Relaxed structures: Pm-3m TmAu(100) on P4/nmm ZrSiS(001)

1 cell of TmAu(100) on 1 of ZrSiS(001), with [001] along [100]; the film is strained by +1.0% and +1.0% in the plane and −1.1% along its normal. The learned potential PET-MAD placed the film on the substrate, for up to three pairs of terminations. DFT then relaxed up to 6 Å on each side of the interface, with the rest of the substrate held and the rest of the film rigid, and the same atoms of each slab alone.

The interface (4 Au, 4 S, 4 Si, 4 Tm and 4 Zr atoms), relaxed in r2SCAN+rVV10:
20
Lattice="3.5438 0 0 0 3.5438 0 0 0 43.2" pbc="T T F"
S 1.773 0.002 7.199
Zr 0.002 1.774 8.154
Si 3.542 0.001 10.315
Si 1.772 1.772 10.316
Zr 1.772 0 12.477
S 0 1.772 13.361
S 1.772 0 15.343
Zr 0 1.772 16.227
Si 0 0 18.416
Si 1.772 1.772 18.416
Zr 1.772 0 20.538
S 0 1.771 21.651
Tm 0.001 3.542 23.714
Au 1.771 1.772 25.459
Tm 0 3.543 27.189
Au 1.773 1.771 28.95
Tm 0.001 3.543 30.686
Au 1.771 1.774 32.461
Tm 3.538 3.54 34.305
Au 1.764 1.771 35.881

The strained slab of Pm-3m TmAu(100) alone (4 Au and 4 Tm atoms), relaxed in r2SCAN+rVV10:
8
Lattice="3.5438 0 0 0 3.5438 0 0 0 25.6" pbc="T T F"
Tm 0.004 0.001 6.878
Au 1.776 1.773 8.331
Tm 0.003 3.543 10.263
Au 1.775 1.77 12.002
Tm 0.003 3.542 13.738
Au 1.773 1.774 15.512
Tm 3.54 3.539 17.357
Au 1.765 1.77 18.933
